Relaxed surfaces of CsCuSe2 (P21/c)

Miller indices refer to the conventional cell with roughly a = 7.4 Å, b = 5.8 Å, c = 10.9 Å, beta = 93.6°. A slab's termination, or an adsorbate's site, needn't be the most stable one. Unless it was free, the lattice is the bulk crystal's, which may come from another functional.

A (100) slab (8 Cs, 8 Cu and 16 Se atoms), relaxed in r2SCAN:
32
Lattice="5.7603 0 0 0 10.8912 0 0 0 28.8589" pbc="T T F"
Cs 2.313 1.361 8.256
Cs 0.567 6.806 8.256
Se 3.672 4.827 9.241
Se 4.968 10.273 9.241
Se 5.6 3.327 9.626
Se 3.041 8.772 9.626
Cu 1.884 4.093 10.726
Cu 0.997 9.539 10.726
Cu 4.813 1.342 10.751
Cu 3.827 6.788 10.751
Se 2.735 2.098 11.814
Se 0.145 7.544 11.814
Se 0.83 0.595 12.24
Se 2.05 6.041 12.24
Cs 5.094 4.112 13.278
Cs 3.547 9.558 13.278
Cs 2.214 1.793 15.581
Cs 0.667 7.239 15.581
Se 3.71 5.31 16.619
Se 4.93 10.755 16.619
Se 5.615 3.807 17.045
Se 3.026 9.253 17.045
Cu 4.764 1.811 18.133
Cu 1.933 4.563 18.108
Cu 3.877 7.257 18.133
Cu 0.947 10.008 18.108
Se 2.72 2.578 19.233
Se 0.16 8.024 19.233
Se 0.792 1.077 19.617
Se 2.088 6.523 19.617
Cs 5.193 4.544 20.603
Cs 3.448 9.99 20.603

A (001) slab (4 Cs, 4 Cu and 8 Se atoms), relaxed in r2SCAN:
16
Lattice="5.7603 0 0 0 7.4036 0 0 0 25.8826" pbc="T T F"
Se 5.726 1.735 7.993
Cs 0.928 5.422 8.481
Cu 4.049 0.682 9.095
Se 1.864 1.472 9.546
Se 3.758 6.372 10.684
Cu 1.769 0.125 11.6
Cs 5.134 2.802 11.599
Se 5.545 6.395 12.369
Se 2.664 1.346 13.514
Cu 4.649 0.213 14.283
Cs 2.254 4.939 14.283
Se 0.878 1.37 15.199
Se 4.745 6.27 16.337
Cu 1.169 7.059 16.787
Cs 3.808 2.32 17.402
Se 2.846 6.007 17.89

A (010) slab (8 Cs, 8 Cu and 16 Se atoms), relaxed in r2SCAN:
32
Lattice="7.4036 0 0 -0.6757 10.8703 0 0 0 26.9591" pbc="T T F"
Se 0.812 4.736 8.077
Cs 4.523 9.171 8.241
Cu 0.198 6.831 8.618
Se 0.609 9.088 8.949
Cs 2.188 1.593 9.14
Se 5.957 2.082 9.426
Se 5.755 6.076 10
Cu 7.106 4.088 10.062
Cu -0.477 9.574 11.028
Se 5.851 0.44 11.192
Cs 2.144 6.989 11.335
Se 5.886 7.498 11.932
Se 0.759 3.356 12.127
Cs 4.501 3.821 12.525
Cu 7.238 1.27 12.994
Se 0.774 10.324 12.96
Se 1.111 4.889 13.999
Cu 6.9 6.705 13.965
Cs 4.163 9.256 14.434
Se 0.422 8.791 14.833
Se 6.224 2.062 15.027
Cs 2.482 1.554 15.624
Se 5.513 5.875 15.767
Cu -0.139 4.139 15.931
Cu 6.768 9.523 16.897
Se 6.093 0.64 16.959
Se 5.619 7.517 17.534
Cs 1.85 7.028 17.819
Se 0.947 3.653 18.01
Cu 0.536 1.396 18.341
Cs 4.86 3.735 18.718
Se 0.474 10.171 18.882

A (101) slab (8 Cs, 8 Cu and 16 Se atoms), relaxed in r2SCAN with the first 16 atoms held:
32
Lattice="5.7603 0 0 0 13.5439 0 0 0 31.0124" pbc="T T F"
Se 3.699 7.654 13.098
Cu 3.849 10.112 13.293
Se 0.147 11.337 13.782
Cs 3.536 0.272 13.909
Cs 2.224 4.145 14.132
Se 5.613 6.623 14.259
Cu 1.911 7.848 14.749
Se 2.062 10.307 14.944
Se 4.942 3.09 16.069
Cu 4.791 5.549 16.264
Se 2.733 6.773 16.753
Cs 5.104 9.252 16.88
Cs 0.656 13.125 17.103
Se 3.027 2.06 17.23
Cu 0.969 3.284 17.72
Se 0.819 5.743 17.915
Cs 2.043 13.5 8.557
Se 4.889 12.417 10.295
Cu 4.647 1.187 10.757
Se 2.906 2.64 10.778
Se 3.061 11.023 11.183
Cs 0.653 8.554 11.258
Se 1.059 1.236 11.647
Cu 1.08 12.276 11.762
Cu 3.96 1.121 19.25
Se 3.94 12.16 19.365
Se 0.181 2.374 19.829
Cs 3.533 4.842 19.754
Se 0.026 10.757 20.234
Cu 1.767 12.21 20.255
Se 2.009 0.98 20.718
Cs 4.923 13.441 22.456
